LiY3PbAs4 (P-43m)

The formula and the starting structure were drawn at random, so another structure may well be more stable.

How was it computed?
r2SCAN: meta-GGA DFT (our DFT code), gave the structure
G0W0@PBE: many-body GW (VASP), at the r2SCAN geometry
PBEsol: plane-wave DFT (VASP), relaxed for itself
PET-OMat-S: machine-learned potential, relaxed for itself

Computing times, on virtual CPUs of a shared Intel Xeon (Granite Rapids) server
Method | k-points | One run
r2SCAN (our DFT code) | 4×4×4 | not given
r2SCAN (GPAW) | 4×4×4 | 3.4 min on 6 CPUs
PBEsol (VASP) | 4×4×4 | not given
MS2 (GPAW) | 4×4×4 | 6.1 min on 2 CPUs
PBEsol0 (VASP) | 2×2×2 | not given
G0W0@PBE (VASP) | 2×2×2 | not given
PET-OMat-S | n/a | under 1 s on 1 CPU
One run is the wall time to compute the 9-atom cell from scratch, at fixed geometry with those k-points, plus any analysis of its bands, orbitals and charges, which differs between methods.

The G0W0@PBE gap is rough, as its k-mesh is coarse. Spin-orbit coupling is left out of the properties listed below, though the crystal holds Pb.

Where are the atoms?
data_LiY3PbAs4
_symmetry_space_group_name_H-M 'P-43m'
_symmetry_Int_Tables_number 215
_cell_length_a 6.575
_cell_length_b 6.575
_cell_length_c 6.575
_cell_angle_alpha 90
_cell_angle_beta 90
_cell_angle_gamma 90
loop_
_atom_site_label
_atom_site_fract_x
_atom_site_fract_y
_atom_site_fract_z
Li1 0.5 0.5 0.5
As1 0.265 0.265 0.265
Y1 0 0.5 0.5
Pb1 0 0 0

What does the calculation predict?
Band gap (eV): r2SCAN gives 1.10, G0W0@PBE gives 1.36, PBEsol gives 0.86
Formation energy (eV/atom): r2SCAN gives −0.984, PBEsol gives −0.734, PET-OMat-S gives −0.800
Volume per atom (Å³): r2SCAN gives 31.59, PBEsol gives 30.67, PET-OMat-S gives 32.02
Bulk modulus (GPa): r2SCAN gives 45, PBEsol gives 45, PET-OMat-S gives 42
Harmonic-mean electron mass (m_e): r2SCAN gives 0.777
Harmonic-mean hole mass (m_e): r2SCAN gives 1.01

In r2SCAN the gap is indirect; the valence edge is mainly As p and Y d. The hybrid PBEsol0 in the program VASP disagrees on the band gap, giving 1.93 eV.

What is known of its stability?
At 0 K, PBEsol finds no imaginary vibration at the zone centre.